Relaxed structures from a DFT study of these cases:
- the etch step (*Ge)2SiF2 + F2(g) → (*Ge)SiF3 + *GeF (F2 breaking the Si-Ge back bond; once the site has reacted with 1 F2; Ge in place of two of the site's Si neighbours) on Si(100)-(2×1), with one F on each dimer atom
- the etch step F2(g) → F (on a further Si) + F (on its neighbour Ge and a further Si), with the surface's Ge-Si parted (the first reaction of F2 near the Si-Ge back bond of (*Ge)2SiF2; once the site has reacted with 1 F2; Ge in place of two of the site's Si neighbours) on Si(100)-(2×1), with one F on each dimer atom

They can include metastable forms and reference structures, such as a clean host or a free molecule. Learned potentials proposed many of the starting structures, and made any amorphous part.

A slab (F10Ge2H16Si54), relaxed in r2SCAN+rVV10 with the first 32 atoms held:
82
Lattice="10.8715 0 0 0 10.8715 0 0 0 27.5" pbc="T T F"
H 0.806 0.806 6.004
H 6.24 0.804 6
H 1.912 1.912 6.004
H 7.35 1.914 6
H 3.523 3.523 6.004
H 8.957 3.522 6
H 4.63 4.63 6.004
H 10.068 4.632 6
H 0.804 6.24 6
H 6.241 6.241 6.004
H 1.914 7.35 6
H 7.348 7.348 6.004
H 3.522 8.957 6
H 8.959 8.959 6.004
H 4.632 10.068 6
H 10.066 10.066 6.004
Si 0 0 6.927
Si 5.436 0 6.927
Si 2.718 2.718 6.927
Si 8.154 2.718 6.927
Si 0 5.436 6.927
Si 5.436 5.436 6.927
Si 2.718 8.154 6.927
Si 8.154 8.154 6.927
Si 4.077 1.359 8.286
Si 9.513 1.359 8.286
Si 1.359 4.077 8.286
Si 6.795 4.077 8.286
Si 4.077 6.795 8.286
Si 9.513 6.795 8.286
Si 1.359 9.513 8.286
Si 6.795 9.513 8.286
Si 8.136 0.018 9.646
Si 5.46 2.694 9.644
Si 10.866 2.732 9.64
Si 8.158 5.424 9.64
Si 2.697 5.457 9.645
Si 0.018 8.136 9.645
Si 5.421 8.159 9.641
Si 2.73 10.867 9.64
Si 4.079 4.074 10.928
Si 9.513 9.513 10.939
Si 1.375 1.377 10.962
Si 9.514 4.08 11.029
Si 6.776 6.778 10.962
Si 4.074 9.512 11.029
Si 6.797 1.356 11.075
Si 1.358 6.796 11.07
Si 0.004 0.009 12.266
Si 2.757 2.738 12.295
Si 5.415 5.397 12.295
Si 8.145 8.15 12.266
Si 8.186 2.729 12.434
Si 10.837 5.438 12.429
Si 2.716 8.188 12.43
Si 5.425 10.84 12.435
Si 9.559 1.299 13.731
Si 4.015 1.362 13.718
Si 6.792 4.139 13.717
Si 9.463 6.858 13.726
Si 6.854 9.467 13.731
Si 1.296 9.563 13.726
Ge 1.365 4.01 13.766
Ge 4.144 6.788 13.767
Si 10.352 8.673 14.925
Si 8.658 10.367 14.924
Si 2.212 0.47 14.953
Si 0.475 2.159 14.979
Si 5.553 2.601 14.982
Si 7.684 5.942 14.953
Si 5.995 7.679 14.979
Si 2.563 5.59 15.066
F 6.619 1.535 15.519
F 1.466 6.688 15.458
F 4.913 3.243 16.28
F 2.633 0.072 16.445
F 8.082 5.52 16.445
F 0.091 2.551 16.481
F 3.094 5.059 16.454
F 5.603 8.062 16.482
F 10.63 8.395 16.475
F 8.369 10.657 16.469

A slab (F12Ge2H16Si54), relaxed in r2SCAN+rVV10 with the first 32 atoms held:
84
Lattice="10.8715 0 0 0 10.8715 0 0 0 27.5" pbc="T T F"
H 0.806 0.806 6.004
H 6.24 0.804 6
H 1.912 1.912 6.004
H 7.35 1.914 6
H 3.523 3.523 6.004
H 8.957 3.522 6
H 4.63 4.63 6.004
H 10.068 4.632 6
H 0.804 6.24 6
H 6.241 6.241 6.004
H 1.914 7.35 6
H 7.348 7.348 6.004
H 3.522 8.957 6
H 8.959 8.959 6.004
H 4.632 10.068 6
H 10.066 10.066 6.004
Si 0 0 6.927
Si 5.436 0 6.927
Si 2.718 2.718 6.927
Si 8.154 2.718 6.927
Si 0 5.436 6.927
Si 5.436 5.436 6.927
Si 2.718 8.154 6.927
Si 8.154 8.154 6.927
Si 4.077 1.359 8.286
Si 9.513 1.359 8.286
Si 1.359 4.077 8.286
Si 6.795 4.077 8.286
Si 4.077 6.795 8.286
Si 9.513 6.795 8.286
Si 1.359 9.513 8.286
Si 6.795 9.513 8.286
Si 8.137 0.018 9.646
Si 5.46 2.696 9.644
Si 10.867 2.731 9.64
Si 8.154 5.425 9.639
Si 2.697 5.459 9.645
Si 0.019 8.137 9.644
Si 5.421 8.159 9.642
Si 2.732 10.863 9.64
Si 4.082 4.08 10.928
Si 9.515 9.513 10.939
Si 1.376 1.372 10.958
Si 9.51 4.079 11.022
Si 6.773 6.778 10.966
Si 4.074 9.509 11.036
Si 6.795 1.355 11.074
Si 1.361 6.801 11.071
Si 0.008 0.006 12.271
Si 2.76 2.736 12.282
Si 5.41 5.403 12.307
Si 8.147 8.151 12.264
Si 8.184 2.727 12.429
Si 10.832 5.442 12.415
Si 2.719 8.185 12.445
Si 5.424 10.84 12.438
Si 9.551 1.295 13.726
Si 4.017 1.372 13.717
Ge 1.355 4.006 13.733
Si 6.796 4.139 13.715
Si 9.468 6.86 13.722
Si 6.855 9.463 13.729
Si 1.302 9.566 13.741
Ge 4.138 6.785 13.799
Si 2.204 0.497 14.946
Si 7.695 5.938 14.949
Si 10.356 8.671 14.931
Si 8.658 10.362 14.925
Si 0.462 2.173 14.961
Si 5.565 2.6 14.983
Si 6.01 7.676 14.988
Si 2.542 5.559 15.062
F 6.63 1.52 15.495
F 1.433 6.638 15.465
F 4.954 3.23 16.3
F 3.048 4.952 16.429
F 8.095 5.515 16.44
F 2.616 0.157 16.459
F 0.088 2.577 16.463
F 5.674 8.071 16.5
F 10.631 8.386 16.48
F 8.37 10.655 16.471
F 2.899 8.712 17.172
F 3.112 7.398 17.61

A slab (F12Ge2H16Si54), relaxed in r2SCAN+rVV10 with the first 32 atoms held:
84
Lattice="10.8715 0 0 0 10.8715 0 0 0 27.5" pbc="T T F"
H 0.806 0.806 6.004
H 6.24 0.804 6
H 1.912 1.912 6.004
H 7.35 1.914 6
H 3.523 3.523 6.004
H 8.957 3.522 6
H 4.63 4.63 6.004
H 10.068 4.632 6
H 0.804 6.24 6
H 6.241 6.241 6.004
H 1.914 7.35 6
H 7.348 7.348 6.004
H 3.522 8.957 6
H 8.959 8.959 6.004
H 4.632 10.068 6
H 10.066 10.066 6.004
Si 0 0 6.927
Si 5.436 0 6.927
Si 2.718 2.718 6.927
Si 8.154 2.718 6.927
Si 0 5.436 6.927
Si 5.436 5.436 6.927
Si 2.718 8.154 6.927
Si 8.154 8.154 6.927
Si 4.077 1.359 8.286
Si 9.513 1.359 8.286
Si 1.359 4.077 8.286
Si 6.795 4.077 8.286
Si 4.077 6.795 8.286
Si 9.513 6.795 8.286
Si 1.359 9.513 8.286
Si 6.795 9.513 8.286
Si 2.729 -0.001 9.639
Si 8.136 0.017 9.646
Si 5.458 2.694 9.644
Si 10.866 2.733 9.642
Si 8.162 5.422 9.64
Si 2.695 5.457 9.645
Si 0.017 8.135 9.644
Si 5.423 8.158 9.64
Si 4.074 4.072 10.927
Si 9.512 9.51 10.94
Si 1.375 1.38 10.966
Si 9.516 4.08 11.035
Si 6.781 6.778 10.959
Si 4.075 9.515 11.023
Si 6.799 1.359 11.074
Si 1.353 6.793 11.071
Si 0.003 0.007 12.265
Si 2.752 2.744 12.306
Si 5.418 5.394 12.283
Si 8.148 8.146 12.27
Si 8.185 2.729 12.438
Si 10.84 5.435 12.443
Si 2.711 8.193 12.416
Si 5.426 10.842 12.43
Si 9.562 1.299 13.73
Si 4.015 1.359 13.716
Si 6.782 4.137 13.716
Ge 4.147 6.798 13.735
Si 9.459 6.851 13.741
Si 6.859 9.474 13.726
Si 1.294 9.557 13.723
Ge 1.369 4.015 13.795
Si 2.216 0.46 14.95
Si 7.658 5.949 14.946
Si 10.354 8.669 14.931
Si 8.663 10.367 14.926
Si 0.478 2.147 14.987
Si 5.555 2.59 14.983
Si 5.982 7.691 14.962
Si 2.592 5.609 15.061
F 6.634 1.523 15.494
F 1.513 6.719 15.463
F 4.928 3.201 16.301
F 2.638 0.061 16.441
F 3.196 5.098 16.428
F 0.086 2.488 16.499
F 7.997 5.535 16.459
F 5.58 8.067 16.464
F 10.638 8.394 16.48
F 8.37 10.654 16.471
F 10.31 5.268 17.183
F 0.751 5.064 17.634

A slab (F12Ge2H16Si54), relaxed in r2SCAN+rVV10 with the first 32 atoms held:
84
Lattice="10.8715 0 0 0 10.8715 0 0 0 27.5" pbc="T T F"
H 0.806 0.806 6.004
H 6.24 0.804 6
H 1.912 1.912 6.004
H 7.35 1.914 6
H 3.523 3.523 6.004
H 8.957 3.522 6
H 4.63 4.63 6.004
H 10.068 4.632 6
H 0.804 6.24 6
H 6.241 6.241 6.004
H 1.914 7.35 6
H 7.348 7.348 6.004
H 3.522 8.957 6
H 8.959 8.959 6.004
H 4.632 10.068 6
H 10.066 10.066 6.004
Si 0 0 6.927
Si 5.436 0 6.927
Si 2.718 2.718 6.927
Si 8.154 2.718 6.927
Si 0 5.436 6.927
Si 5.436 5.436 6.927
Si 2.718 8.154 6.927
Si 8.154 8.154 6.927
Si 4.077 1.359 8.286
Si 9.513 1.359 8.286
Si 1.359 4.077 8.286
Si 6.795 4.077 8.286
Si 4.077 6.795 8.286
Si 9.513 6.795 8.286
Si 1.359 9.513 8.286
Si 6.795 9.513 8.286
Si 8.132 0.025 9.65
Si 5.46 2.698 9.648
Si 10.87 2.725 9.639
Si 8.136 5.43 9.623
Si 2.703 5.453 9.646
Si 0.023 8.139 9.636
Si 5.422 8.156 9.647
Si 2.74 10.861 9.653
Si 4.103 4.096 10.943
Si 9.527 9.521 10.924
Si 1.398 1.394 10.977
Si 9.453 4.045 10.983
Si 6.773 6.772 10.973
Si 6.786 1.36 11.087
Si 1.361 6.798 11.057
Si 4.077 9.493 11.054
Si 8.155 8.163 12.241
Si 0.028 0.004 12.257
Si 2.796 2.767 12.329
Si 5.43 5.4 12.344
Si 10.739 5.462 12.313
Si 8.166 2.725 12.467
Si 2.724 8.15 12.459
Si 5.418 10.85 12.452
Ge 1.146 3.962 13.615
Si 9.575 1.272 13.721
Si 9.447 6.848 13.695
Si 6.906 9.497 13.704
Si 1.325 9.562 13.718
Si 4.034 1.383 13.777
Si 6.787 4.139 13.794
Ge 4.168 6.801 13.813
F 1.683 5.433 14.678
Si 6.038 7.742 14.95
Si 10.414 8.61 14.897
Si 8.724 10.32 14.926
Si 2.218 0.471 14.973
Si 0.46 2.137 15.001
Si 7.685 5.976 14.977
Si 5.656 2.501 15.068
F 6.802 1.38 15.222
F 3.218 3.919 15.579
Si 3.405 5.521 15.671
F 4.866 5.486 16.368
F 5.639 8.214 16.425
F 10.803 8.201 16.392
F 2.614 0.066 16.468
F 0.073 2.581 16.482
F 8.131 5.59 16.461
F 8.441 10.609 16.473
F 5.312 2.808 16.575
F 2.551 6.196 16.806
